Relaxed crystal structures

YZrNi8B2 (P6/mmm), relaxed in r2SCAN:
{"group": "P6/mmm", "cell": {"a": 4.873, "c": 6.899}, "sites": [["Y", "1a", 0, 0, 0], ["Zr", "1b", 0, 0, 0.5], ["Ni", "2c", "1/3", "2/3", 0], ["Ni", "6i", 0.5, 0, 0.2929], ["B", "2d", "1/3", "2/3", 0.5]]}

YCo2B2 (I4/mmm), relaxed in r2SCAN:
{"group": "I4/mmm", "cell": {"a": 3.531, "c": 9.425}, "sites": [["Y", "2a", 0, 0, 0], ["Co", "4d", 0, 0.5, 0.25], ["B", "4e", 0, 0, 0.3451]]}

YRu2RhB2 (Cmmm), relaxed in r2SCAN:
{"group": "Cmmm", "cell": {"a": 5.544, "b": 9.396, "c": 3.009}, "sites": [["Y", "2a", 0, 0, 0], ["Ru", "4f", 0.25, 0.25, 0.5], ["Rh", "2c", 0.5, 0, 0.5], ["B", "4i", 0, 0.3266, 0]]}
